Relaxed structures from a DFT study of acetylacetone (enol) adsorbed on TiN(111), with a full layer of O in the places of the next N, and H on one O in three

They can include metastable forms and reference structures, such as a clean host or a free molecule. Learned potentials proposed many of the starting structures, and made any amorphous part.

A slab (C5H12N36O26Ti48), relaxed in r2SCAN+rVV10 with the first 48 atoms held:
127
Lattice="10.3475 0 0 -5.1737 8.9612 0 0 0 31" pbc="T T F"
O 1.725 0 5
O 6.898 0 5
O -0.862 1.494 5
O 4.311 1.494 5
O 1.725 2.987 5
O 6.898 2.987 5
O -0.862 4.481 5
O 4.311 4.481 5
O -3.449 5.974 5
O 1.725 5.974 5
O -0.862 7.468 5
O 4.311 7.468 5
Ti 3.449 0 5.95
Ti 8.623 0 5.95
Ti 0.862 1.494 5.95
Ti 6.036 1.494 5.95
Ti -1.725 2.987 5.95
Ti 3.449 2.987 5.95
Ti 0.862 4.481 5.95
Ti 6.036 4.481 5.95
Ti -1.725 5.974 5.95
Ti 3.449 5.974 5.95
Ti -4.311 7.468 5.95
Ti 0.862 7.468 5.95
N 0 0 7.17
N 5.174 0 7.17
N 2.587 1.494 7.17
N 7.761 1.494 7.17
N 0 2.987 7.17
N 5.174 2.987 7.17
N -2.587 4.481 7.17
N 2.587 4.481 7.17
N 0 5.974 7.17
N 5.174 5.974 7.17
N -2.587 7.468 7.17
N 2.587 7.468 7.17
Ti 1.725 0 8.389
Ti 6.898 0 8.389
Ti -0.862 1.494 8.389
Ti 4.311 1.494 8.389
Ti 1.725 2.987 8.389
Ti 6.898 2.987 8.389
Ti -0.862 4.481 8.389
Ti 4.311 4.481 8.389
Ti -3.449 5.974 8.389
Ti 1.725 5.974 8.389
Ti -0.862 7.468 8.389
Ti 4.311 7.468 8.389
N 0.862 1.496 9.617
N 6.034 1.497 9.616
N -1.719 2.987 9.614
N 3.452 2.986 9.617
N 0.861 4.476 9.613
N 6.032 4.478 9.612
N -1.726 5.979 9.614
N 3.447 5.979 9.616
N -4.308 7.469 9.617
N 0.867 7.469 9.615
N -1.726 8.959 9.615
N 3.449 8.958 9.614
Ti 5.174 0 10.841
Ti 2.586 1.491 10.847
Ti 7.761 1.493 10.838
Ti 2.586 4.48 10.838
Ti 7.758 4.478 10.83
Ti 0.001 5.974 10.833
Ti 5.171 5.973 10.837
Ti -5.173 8.96 10.845
Ti 0.003 2.987 10.856
Ti 5.175 2.99 10.856
Ti -2.586 7.471 10.858
Ti 2.588 7.471 10.857
N -0.854 1.501 12.07
N 4.315 1.499 12.074
N 1.711 2.985 12.073
N 6.884 2.986 12.064
N -0.855 4.471 12.059
N 4.317 4.468 12.068
N -3.447 5.983 12.062
N 1.729 5.983 12.066
N -0.874 7.471 12.067
N 4.302 7.468 12.072
N 1.732 8.95 12.07
N -3.442 8.954 12.079
Ti 6.074 1.422 13.248
Ti 8.55 2.989 13.235
Ti 6.081 4.548 13.248
Ti -1.687 5.914 13.236
Ti 3.492 5.906 13.245
Ti 0.78 7.462 13.249
Ti 3.485 0.062 13.278
Ti 8.663 0.071 13.255
Ti 0.9 1.427 13.273
Ti 3.369 2.99 13.253
Ti 0.903 4.547 13.253
Ti 5.969 7.474 13.258
O 2.59 1.494 14.277
O 7.76 1.495 14.277
O 2.585 4.482 14.272
O 7.759 4.478 14.26
O -0.007 5.965 14.273
O 5.174 5.966 14.276
O 0.005 8.956 14.275
O 5.165 8.955 14.284
O -0.008 2.999 14.375
O 5.178 2.987 14.385
O -2.582 7.457 14.373
O 2.583 7.462 14.386
H 5.195 2.995 15.347
H -0.11 3.166 15.327
H -2.497 7.264 15.337
H 2.553 7.444 15.347
H 5.29 6.38 16.442
H 8.378 1.588 16.484
H -1.231 5.068 16.585
O -2.237 6.255 16.729
O -0.989 4.09 16.758
C -3.243 5.668 17.213
C 8.274 3.534 17.266
C 5.834 6.433 17.393
C 8.377 2.071 17.469
C 7.153 4.281 17.537
H -4.294 7.48 17.596
H 7.539 1.688 18.048
H -1.029 1.825 17.964
H 6.29 3.799 17.974
H 5.208 6.008 18.177

A slab (C5H12N36O26Ti48), relaxed in r2SCAN+rVV10 with the first 48 atoms held:
127
Lattice="10.3475 0 0 -5.1737 8.9612 0 0 0 31" pbc="T T F"
O 1.725 0 5
O 6.898 0 5
O -0.862 1.494 5
O 4.311 1.494 5
O 1.725 2.987 5
O 6.898 2.987 5
O -0.862 4.481 5
O 4.311 4.481 5
O -3.449 5.974 5
O 1.725 5.974 5
O -0.862 7.468 5
O 4.311 7.468 5
Ti 3.449 0 5.95
Ti 8.623 0 5.95
Ti 0.862 1.494 5.95
Ti 6.036 1.494 5.95
Ti -1.725 2.987 5.95
Ti 3.449 2.987 5.95
Ti 0.862 4.481 5.95
Ti 6.036 4.481 5.95
Ti -1.725 5.974 5.95
Ti 3.449 5.974 5.95
Ti -4.311 7.468 5.95
Ti 0.862 7.468 5.95
N 0 0 7.17
N 5.174 0 7.17
N 2.587 1.494 7.17
N 7.761 1.494 7.17
N 0 2.987 7.17
N 5.174 2.987 7.17
N -2.587 4.481 7.17
N 2.587 4.481 7.17
N 0 5.974 7.17
N 5.174 5.974 7.17
N -2.587 7.468 7.17
N 2.587 7.468 7.17
Ti 1.725 0 8.389
Ti 6.898 0 8.389
Ti -0.862 1.494 8.389
Ti 4.311 1.494 8.389
Ti 1.725 2.987 8.389
Ti 6.898 2.987 8.389
Ti -0.862 4.481 8.389
Ti 4.311 4.481 8.389
Ti -3.449 5.974 8.389
Ti 1.725 5.974 8.389
Ti -0.862 7.468 8.389
Ti 4.311 7.468 8.389
N 0.861 1.495 9.617
N 6.035 1.499 9.616
N -1.72 2.987 9.615
N 3.453 2.986 9.616
N 0.861 4.475 9.612
N 6.033 4.477 9.614
N -1.728 5.979 9.614
N 3.448 5.978 9.616
N -4.309 7.469 9.617
N 0.867 7.47 9.614
N -1.727 8.959 9.614
N 3.449 8.959 9.616
Ti 5.175 0.002 10.836
Ti 2.587 1.493 10.845
Ti 7.761 1.494 10.841
Ti 2.587 4.478 10.836
Ti 7.76 4.478 10.834
Ti 0.001 5.974 10.828
Ti 5.172 5.973 10.841
Ti -5.172 8.96 10.848
Ti 0.002 2.986 10.857
Ti 5.175 2.99 10.857
Ti -2.587 7.47 10.857
Ti 2.588 7.471 10.855
N -0.856 1.502 12.075
N 4.316 1.499 12.07
N 1.712 2.983 12.071
N 6.886 2.987 12.07
N -0.858 4.469 12.06
N 4.319 4.469 12.07
N -3.448 5.984 12.066
N 1.732 5.983 12.061
N -0.874 7.47 12.06
N 4.302 7.468 12.076
N -3.446 8.952 12.079
N 1.734 8.95 12.068
Ti 6.073 1.421 13.247
Ti 3.37 2.987 13.247
Ti 0.899 4.545 13.238
Ti -1.689 5.913 13.235
Ti 3.493 5.906 13.247
Ti 0.781 7.465 13.239
Ti 3.48 0.062 13.261
Ti 8.662 0.072 13.263
Ti 0.902 1.428 13.272
Ti 8.547 2.986 13.252
Ti 6.084 4.551 13.257
Ti 5.964 7.468 13.274
O 2.594 1.493 14.285
O 7.754 1.492 14.276
O -2.58 4.482 14.274
O 2.581 4.479 14.274
O 0 5.972 14.253
O 5.17 5.964 14.276
O 0.001 8.949 14.273
O 5.168 8.957 14.279
O -0.007 3.002 14.383
O 5.175 2.984 14.387
O -2.583 7.459 14.37
O 2.576 7.459 14.384
H 5.194 2.992 15.348
H -0.066 3.165 15.338
H -2.432 7.317 15.334
H 2.526 7.43 15.345
H 2.336 4.128 16.484
H -1.041 5.233 16.624
H 3.782 0.283 16.665
O -1.588 6.712 16.717
O -0.302 4.557 16.804
H 5.519 0.313 17.058
C -0.559 7.326 17.102
C 0.732 5.261 17.226
C -0.613 8.811 17.291
C 0.645 6.623 17.399
C 1.96 4.467 17.457
H 1.506 7.162 17.768
H 2.73 5.058 17.947
H 1.727 3.584 18.055
H 4.324 0.055 18.34

A slab (C5H12N36O26Ti48), relaxed in r2SCAN+rVV10 with the first 48 atoms held:
127
Lattice="10.3475 0 0 -5.1737 8.9612 0 0 0 31" pbc="T T F"
O 1.725 0 5
O 6.898 0 5
O -0.862 1.494 5
O 4.311 1.494 5
O 1.725 2.987 5
O 6.898 2.987 5
O -0.862 4.481 5
O 4.311 4.481 5
O -3.449 5.974 5
O 1.725 5.974 5
O -0.862 7.468 5
O 4.311 7.468 5
Ti 3.449 0 5.95
Ti 8.623 0 5.95
Ti 0.862 1.494 5.95
Ti 6.036 1.494 5.95
Ti -1.725 2.987 5.95
Ti 3.449 2.987 5.95
Ti 0.862 4.481 5.95
Ti 6.036 4.481 5.95
Ti -1.725 5.974 5.95
Ti 3.449 5.974 5.95
Ti -4.311 7.468 5.95
Ti 0.862 7.468 5.95
N 0 0 7.17
N 5.174 0 7.17
N 2.587 1.494 7.17
N 7.761 1.494 7.17
N 0 2.987 7.17
N 5.174 2.987 7.17
N -2.587 4.481 7.17
N 2.587 4.481 7.17
N 0 5.974 7.17
N 5.174 5.974 7.17
N -2.587 7.468 7.17
N 2.587 7.468 7.17
Ti 1.725 0 8.389
Ti 6.898 0 8.389
Ti -0.862 1.494 8.389
Ti 4.311 1.494 8.389
Ti 1.725 2.987 8.389
Ti 6.898 2.987 8.389
Ti -0.862 4.481 8.389
Ti 4.311 4.481 8.389
Ti -3.449 5.974 8.389
Ti 1.725 5.974 8.389
Ti -0.862 7.468 8.389
Ti 4.311 7.468 8.389
N 0.861 1.498 9.616
N 6.034 1.496 9.617
N -1.72 2.986 9.616
N 3.453 2.987 9.616
N 0.859 4.478 9.614
N 6.035 4.476 9.612
N -1.725 5.978 9.616
N 3.446 5.979 9.614
N -4.306 7.469 9.614
N 0.864 7.469 9.617
N -1.725 8.959 9.615
N 3.446 8.958 9.613
Ti -0.001 0.001 10.834
Ti 2.587 1.494 10.841
Ti 7.761 1.492 10.841
Ti -2.586 4.477 10.836
Ti 2.585 4.481 10.836
Ti -0.001 5.974 10.845
Ti 5.172 5.971 10.828
Ti -0.001 8.96 10.848
Ti 0.002 2.989 10.857
Ti 5.175 2.989 10.855
Ti -2.585 7.471 10.857
Ti 2.585 7.471 10.857
N -0.858 1.502 12.069
N 4.315 1.499 12.075
N 1.711 2.987 12.07
N 6.885 2.986 12.068
N -0.858 4.471 12.071
N 4.317 4.468 12.062
N -3.443 5.981 12.059
N 1.726 5.985 12.069
N -0.872 7.47 12.079
N 4.299 7.47 12.06
N 1.73 8.949 12.076
N -3.44 8.953 12.067
Ti 0.898 1.419 13.25
Ti 3.369 2.984 13.246
Ti 8.541 2.992 13.247
Ti 6.074 4.554 13.246
Ti 3.487 5.912 13.232
Ti 5.966 7.471 13.235
Ti 3.486 0.064 13.28
Ti 8.66 0.069 13.259
Ti 6.077 1.425 13.256
Ti 0.903 4.55 13.254
Ti -1.686 5.917 13.255
Ti 0.786 7.467 13.272
O 5.173 0.001 14.279
O 2.58 1.496 14.275
O 7.763 1.494 14.276
O 2.589 4.481 14.275
O 7.749 4.48 14.273
O -0.003 5.963 14.285
O 5.172 5.97 14.253
O 5.171 8.949 14.274
O -0.003 2.982 14.387
O 5.171 2.995 14.384
O -2.596 7.464 14.368
O 2.604 7.461 14.384
H -0.007 2.952 15.348
H 5.17 3.041 15.346
H -2.791 7.399 15.333
H 2.773 7.425 15.338
H 2.428 4.865 16.485
H 5.067 7.242 16.623
H -1.627 5.549 16.663
O -3.727 6.975 16.712
O 4.113 6.939 16.807
H 7.883 4.025 17.055
C 6.642 5.778 17.101
C 4.209 5.692 17.229
C -2.39 5.087 17.289
C 5.432 5.088 17.403
C 2.907 5.024 17.459
H 5.469 4.072 17.773
H 3.033 4.062 17.951
H 2.257 5.667 18.055
H -2.094 5.189 18.338

A slab (C5H12N36O26Ti48), relaxed in r2SCAN+rVV10 with the first 48 atoms held:
127
Lattice="10.3475 0 0 -5.1737 8.9612 0 0 0 31" pbc="T T F"
O 1.725 0 5
O 6.898 0 5
O -0.862 1.494 5
O 4.311 1.494 5
O 1.725 2.987 5
O 6.898 2.987 5
O -0.862 4.481 5
O 4.311 4.481 5
O -3.449 5.974 5
O 1.725 5.974 5
O -0.862 7.468 5
O 4.311 7.468 5
Ti 3.449 0 5.95
Ti 8.623 0 5.95
Ti 0.862 1.494 5.95
Ti 6.036 1.494 5.95
Ti -1.725 2.987 5.95
Ti 3.449 2.987 5.95
Ti 0.862 4.481 5.95
Ti 6.036 4.481 5.95
Ti -1.725 5.974 5.95
Ti 3.449 5.974 5.95
Ti -4.311 7.468 5.95
Ti 0.862 7.468 5.95
N 0 0 7.17
N 5.174 0 7.17
N 2.587 1.494 7.17
N 7.761 1.494 7.17
N 0 2.987 7.17
N 5.174 2.987 7.17
N -2.587 4.481 7.17
N 2.587 4.481 7.17
N 0 5.974 7.17
N 5.174 5.974 7.17
N -2.587 7.468 7.17
N 2.587 7.468 7.17
Ti 1.725 0 8.389
Ti 6.898 0 8.389
Ti -0.862 1.494 8.389
Ti 4.311 1.494 8.389
Ti 1.725 2.987 8.389
Ti 6.898 2.987 8.389
Ti -0.862 4.481 8.389
Ti 4.311 4.481 8.389
Ti -3.449 5.974 8.389
Ti 1.725 5.974 8.389
Ti -0.862 7.468 8.389
Ti 4.311 7.468 8.389
N 0.861 1.499 9.616
N 6.034 1.495 9.617
N -1.72 2.987 9.616
N 3.454 2.987 9.616
N 0.859 4.478 9.614
N 6.035 4.475 9.612
N -1.726 5.979 9.617
N 3.446 5.979 9.614
N -4.306 7.469 9.614
N 0.864 7.469 9.617
N -1.726 8.958 9.615
N 3.446 8.958 9.613
Ti 0 0.001 10.834
Ti 2.586 1.493 10.841
Ti 7.761 1.493 10.841
Ti -2.586 4.478 10.837
Ti 2.586 4.479 10.835
Ti -0.002 5.974 10.845
Ti 5.174 5.971 10.828
Ti -0.002 8.959 10.848
Ti 0.002 2.991 10.857
Ti 5.176 2.987 10.854
Ti -2.586 7.47 10.857
Ti 2.585 7.471 10.856
N -0.858 1.5 12.069
N 4.315 1.5 12.074
N 1.711 2.987 12.069
N 6.885 2.986 12.068
N -0.857 4.471 12.072
N 4.317 4.468 12.062
N -3.442 5.981 12.061
N 1.725 5.984 12.068
N -0.872 7.469 12.08
N 4.299 7.47 12.058
N 1.729 8.95 12.075
N -3.44 8.952 12.068
Ti 0.898 1.419 13.249
Ti 3.368 2.986 13.248
Ti 8.543 2.989 13.245
Ti 6.073 4.552 13.243
Ti 3.484 5.915 13.234
Ti 5.959 7.469 13.234
Ti 3.487 0.067 13.273
Ti 8.656 0.064 13.264
Ti 6.078 1.425 13.257
Ti 0.906 4.55 13.255
Ti -1.681 5.913 13.254
Ti 0.791 7.469 13.275
O 5.17 0.001 14.278
O 2.581 1.496 14.277
O 7.763 1.495 14.273
O 2.593 4.482 14.271
O 7.754 4.479 14.276
O 0.001 5.963 14.286
O 5.17 5.97 14.253
O 5.172 8.949 14.274
O -0.002 2.982 14.386
O 5.171 2.995 14.384
O -2.605 7.459 14.386
O 2.595 7.466 14.367
H -0.007 2.952 15.348
H 5.158 3.042 15.346
H -2.766 7.421 15.34
H 2.788 7.404 15.335
H -2.538 4.77 16.486
H 1.581 5.545 16.547
H 5.235 7.222 16.645
O 3.68 6.99 16.718
O 6.182 6.898 16.828
H 2.354 4.054 17.146
C 3.629 5.787 17.095
C 6.058 5.65 17.235
C 2.292 5.135 17.265
C 4.82 5.069 17.395
C 7.342 4.948 17.462
H 4.759 4.051 17.755
H 7.194 3.994 17.963
H -2.333 5.578 18.047
H 1.93 5.355 18.274

A slab (C5H12N36O26Ti48), relaxed in rev-vdW-DF2 with the first 48 atoms held:
127
Lattice="10.362 0 0 -5.181 8.9737 0 0 0 31.0434" pbc="T T F"
O 1.727 0 5.007
O 6.908 0 5.007
O -0.863 1.496 5.007
O 4.317 1.496 5.007
O 1.727 2.991 5.007
O 6.908 2.991 5.007
O -0.863 4.487 5.007
O 4.317 4.487 5.007
O -3.454 5.982 5.007
O 1.727 5.982 5.007
O -0.863 7.479 5.007
O 4.317 7.479 5.007
Ti 3.454 0 5.958
Ti 8.635 0 5.958
Ti 0.863 1.496 5.958
Ti 6.045 1.496 5.958
Ti -1.727 2.991 5.958
Ti 3.454 2.991 5.958
Ti 0.863 4.487 5.958
Ti 6.045 4.487 5.958
Ti -1.727 5.982 5.958
Ti 3.454 5.982 5.958
Ti -4.317 7.479 5.958
Ti 0.863 7.479 5.958
N 0 0 7.18
N 5.181 0 7.18
N 2.591 1.496 7.18
N 7.772 1.496 7.18
N 0 2.991 7.18
N 5.181 2.991 7.18
N -2.591 4.487 7.18
N 2.591 4.487 7.18
N 0 5.982 7.18
N 5.181 5.982 7.18
N -2.591 7.479 7.18
N 2.591 7.479 7.18
Ti 1.727 0 8.401
Ti 6.908 0 8.401
Ti -0.863 1.496 8.401
Ti 4.317 1.496 8.401
Ti 1.727 2.991 8.401
Ti 6.908 2.991 8.401
Ti -0.863 4.487 8.401
Ti 4.317 4.487 8.401
Ti -3.454 5.982 8.401
Ti 1.727 5.982 8.401
Ti -0.863 7.479 8.401
Ti 4.317 7.479 8.401
N 0.863 1.501 9.629
N 6.043 1.497 9.63
N -1.722 2.992 9.629
N 3.458 2.992 9.629
N 0.861 4.485 9.628
N 6.044 4.482 9.626
N -1.728 5.987 9.63
N 3.451 5.987 9.627
N -4.312 7.48 9.627
N 0.866 7.479 9.63
N -1.728 8.971 9.629
N 3.451 8.971 9.626
Ti 0.001 0.002 10.848
Ti 2.59 4.486 10.85
Ti 5.181 5.981 10.843
Ti 2.591 1.496 10.855
Ti 7.772 1.496 10.855
Ti 0.002 2.995 10.872
Ti 5.184 2.991 10.869
Ti -2.589 4.485 10.852
Ti -0.002 5.984 10.859
Ti -2.588 7.481 10.872
Ti 2.589 7.481 10.87
Ti -0.002 8.972 10.862
N -0.858 1.504 12.082
N 4.321 1.502 12.089
N 1.714 2.992 12.084
N 6.895 2.99 12.083
N -0.858 4.478 12.087
N 4.323 4.475 12.076
N -3.446 5.99 12.075
N 1.728 5.994 12.082
N -0.873 7.48 12.095
N 4.305 7.481 12.072
N -3.444 8.965 12.082
N 1.732 8.963 12.089
Ti 5.969 7.479 13.248
Ti 3.492 0.067 13.29
Ti 8.669 0.064 13.279
Ti 0.899 1.423 13.266
Ti 6.086 1.428 13.273
Ti 3.374 2.991 13.264
Ti 8.556 2.993 13.262
Ti 0.907 4.557 13.272
Ti 6.081 4.559 13.26
Ti -1.684 5.923 13.273
Ti 3.489 5.925 13.251
Ti 0.794 7.48 13.293
O 5.179 0.002 14.305
O 2.585 1.499 14.303
O 7.774 1.497 14.299
O 2.596 4.489 14.296
O 7.765 4.485 14.303
O 0.002 5.973 14.312
O 5.179 5.979 14.279
O 5.18 8.963 14.298
O -0.001 2.987 14.411
O 5.179 2.999 14.409
O -2.61 7.472 14.411
O 2.602 7.478 14.394
H -0.005 2.955 15.383
H 5.167 3.035 15.381
H -2.778 7.443 15.376
H 2.793 7.424 15.374
H -2.554 4.763 16.519
H 1.581 5.559 16.62
H 5.233 7.274 16.706
O 3.685 7.031 16.777
O 6.198 6.952 16.883
H 2.374 4.07 17.235
C 3.64 5.822 17.169
C 2.303 5.16 17.345
C 6.083 5.698 17.299
C 7.373 4.991 17.51
C 4.841 5.113 17.471
H 4.786 4.089 17.838
H -2.282 5.639 18.049
H 7.232 4.053 18.058
H 1.935 5.386 18.36

A slab (C5H12N36O26Ti48), relaxed in vdW-DF2 with the first 48 atoms held:
127
Lattice="10.6041 0 0 -5.3021 9.1834 0 0 0 31.7688" pbc="T T F"
O 1.768 0 5.124
O 7.069 0 5.124
O -0.883 1.531 5.124
O 4.418 1.531 5.124
O 1.768 3.061 5.124
O 7.069 3.061 5.124
O -0.883 4.592 5.124
O 4.418 4.592 5.124
O -3.535 6.122 5.124
O 1.768 6.122 5.124
O -0.883 7.653 5.124
O 4.418 7.653 5.124
Ti 3.534 0 6.098
Ti 8.837 0 6.098
Ti 0.883 1.531 6.098
Ti 6.186 1.531 6.098
Ti -1.768 3.061 6.098
Ti 3.534 3.061 6.098
Ti 0.883 4.592 6.098
Ti 6.186 4.592 6.098
Ti -1.768 6.122 6.098
Ti 3.534 6.122 6.098
Ti -4.418 7.653 6.098
Ti 0.883 7.653 6.098
N 0 0 7.348
N 5.302 0 7.348
N 2.651 1.531 7.348
N 7.953 1.531 7.348
N 0 3.061 7.348
N 5.302 3.061 7.348
N -2.651 4.592 7.348
N 2.651 4.592 7.348
N 0 6.122 7.348
N 5.302 6.122 7.348
N -2.651 7.653 7.348
N 2.651 7.653 7.348
Ti 1.768 0 8.597
Ti 7.069 0 8.597
Ti -0.883 1.531 8.597
Ti 4.418 1.531 8.597
Ti 1.768 3.061 8.597
Ti 7.069 3.061 8.597
Ti -0.883 4.592 8.597
Ti 4.418 4.592 8.597
Ti -3.535 6.122 8.597
Ti 1.768 6.122 8.597
Ti -0.883 7.653 8.597
Ti 4.418 7.653 8.597
N 6.184 4.586 9.849
N 3.531 9.18 9.85
N 0.882 1.536 9.852
N 6.183 1.533 9.854
N -1.762 3.062 9.853
N 3.539 3.061 9.852
N 0.88 4.589 9.851
N -1.769 6.128 9.853
N 3.531 6.128 9.85
N -4.413 7.655 9.851
N 0.886 7.654 9.854
N -1.769 9.179 9.852
Ti -0.001 0.001 11.095
Ti 2.65 1.53 11.101
Ti 7.953 1.531 11.1
Ti 0.002 3.066 11.132
Ti 5.305 3.062 11.128
Ti -2.65 4.59 11.097
Ti 2.651 4.59 11.094
Ti -0.003 6.122 11.104
Ti 5.301 6.12 11.088
Ti -2.65 7.657 11.132
Ti 2.649 7.657 11.131
Ti -0.003 9.181 11.107
N -0.88 1.536 12.366
N 4.42 1.536 12.37
N 1.755 3.061 12.366
N 7.057 3.06 12.365
N -0.879 4.584 12.368
N 4.422 4.581 12.358
N -3.529 6.128 12.358
N 1.767 6.131 12.363
N -0.894 7.654 12.376
N 4.407 7.656 12.355
N -3.528 9.175 12.365
N 1.771 9.174 12.37
Ti 3.579 0.079 13.603
Ti 8.876 0.077 13.596
Ti 0.925 1.447 13.579
Ti 6.233 1.452 13.584
Ti 3.441 3.061 13.576
Ti 8.744 3.065 13.575
Ti 0.934 4.673 13.585
Ti 6.229 4.675 13.573
Ti -1.718 6.051 13.584
Ti 3.576 6.053 13.562
Ti 0.799 7.656 13.604
Ti 6.095 7.654 13.563
O 5.298 0.002 14.615
O 2.646 1.534 14.613
O 7.954 1.533 14.61
O 2.656 4.593 14.606
O 7.946 4.591 14.613
O 0.001 6.113 14.621
O 5.298 6.118 14.588
O 5.3 9.173 14.609
O -0.002 3.058 14.726
O 5.299 3.067 14.723
O -2.67 7.647 14.726
O 2.657 7.653 14.706
H -0.009 3.035 15.695
H 5.291 3.09 15.694
H -2.791 7.618 15.693
H 2.788 7.598 15.683
H -2.674 4.882 16.97
H 5.4 7.415 17.122
H 1.563 5.711 17.205
O 3.688 7.115 17.202
O 6.312 7.043 17.308
H 2.418 4.155 17.361
C 3.677 5.904 17.571
C 2.352 5.179 17.735
C 6.146 5.767 17.711
C 7.44 5.043 17.937
C 4.901 5.199 17.863
H 4.843 4.174 18.206
H 7.275 4.078 18.414
H -2.498 5.649 18.556
H 2.099 5.137 18.801
